Relaxed structures: CrPd4

The outermost plane of Cr on both faces of a (001) film of CrPd4 was replaced by V, Mo or Ta. The film has 20 atoms in its cell. They relaxed, at the in-plane lattice that an earlier step gave it.

A (001) film of CrPd4, about 8 Å thick, spin-polarized, not the ground state, relaxed in PBEsol:
20
Lattice="6.0866 0 0 0 6.0866 0 0 0 18.7848" pbc="T T F"
Pd 1.822 0.627 6.519
Pd 5.46 1.822 6.519
Pd 0.627 4.264 6.519
Pd 4.264 5.46 6.519
Cr 3.043 3.043 6.649
Cr 0 0 8.383
Pd 3.653 1.225 8.433
Pd 1.225 2.434 8.433
Pd 4.862 3.653 8.433
Pd 2.434 4.862 8.433
Pd 1.819 0.61 10.351
Pd 5.477 1.819 10.351
Cr 3.043 3.043 10.401
Pd 0.61 4.268 10.351
Pd 4.268 5.477 10.351
Cr 0 0 12.136
Pd 3.67 1.221 12.266
Pd 1.221 2.417 12.266
Pd 4.866 3.67 12.266
Pd 2.417 4.866 12.266

A (001) film of CrPd4, about 8 Å thick, with V for the outermost Cr, spin-polarized, relaxed in PBEsol (doubtful):
20
Lattice="6.0866 0 0 0 6.0866 0 0 0 18.7464" pbc="T T F"
Pd 1.856 0.718 6.447
Pd 5.368 1.856 6.447
Pd 0.718 4.23 6.447
Pd 4.23 5.368 6.447
V 3.043 3.043 6.797
Cr 0 0 8.328
Pd 3.649 1.226 8.401
Pd 1.226 2.438 8.401
Pd 4.861 3.649 8.401
Pd 2.438 4.861 8.401
Pd 1.818 0.605 10.345
Pd 5.481 1.818 10.345
Pd 0.605 4.269 10.345
Pd 4.269 5.481 10.345
Cr 3.043 3.043 10.419
V 0 0 11.95
Pd 3.762 1.187 12.299
Pd 1.187 2.325 12.299
Pd 4.9 3.762 12.299
Pd 2.325 4.9 12.299

A (001) film of CrPd4, about 8 Å thick, with Mo for the outermost Cr, spin-polarized, relaxed in PBEsol:
20
Lattice="6.0866 0 0 0 6.0866 0 0 0 18.7464" pbc="T T F"
Pd 1.855 0.719 6.42
Pd 5.368 1.855 6.42
Pd 0.719 4.232 6.42
Pd 4.232 5.368 6.42
Mo 3.043 3.043 6.719
Cr 0 0 8.331
Pd 3.653 1.218 8.397
Pd 1.218 2.433 8.397
Pd 4.869 3.653 8.397
Pd 2.433 4.869 8.397
Pd 1.825 0.61 10.35
Pd 5.477 1.825 10.35
Pd 0.61 4.261 10.35
Pd 4.261 5.477 10.35
Cr 3.043 3.043 10.416
Mo 0 0 12.027
Pd 3.762 1.188 12.327
Pd 1.188 2.324 12.327
Pd 4.898 3.762 12.327
Pd 2.324 4.898 12.327

A (001) film of CrPd4, about 8 Å thick, with Ta for the outermost Cr, spin-polarized, relaxed in PBEsol:
20
Lattice="6.0866 0 0 0 6.0866 0 0 0 18.7464" pbc="T T F"
Pd 1.868 0.704 6.384
Pd 5.383 1.868 6.384
Pd 0.704 4.218 6.384
Pd 4.218 5.383 6.384
Ta 3.043 3.043 6.672
Cr 0 0 8.342
Pd 3.665 1.213 8.387
Pd 1.213 2.422 8.387
Pd 4.874 3.665 8.387
Pd 2.422 4.874 8.387
Pd 1.831 0.621 10.359
Pd 5.465 1.831 10.359
Cr 3.043 3.043 10.405
Pd 0.621 4.256 10.359
Pd 4.256 5.465 10.359
Ta 0 0 12.074
Pd 3.747 1.175 12.362
Pd 1.175 2.339 12.362
Pd 4.912 3.747 12.362
Pd 2.339 4.912 12.362
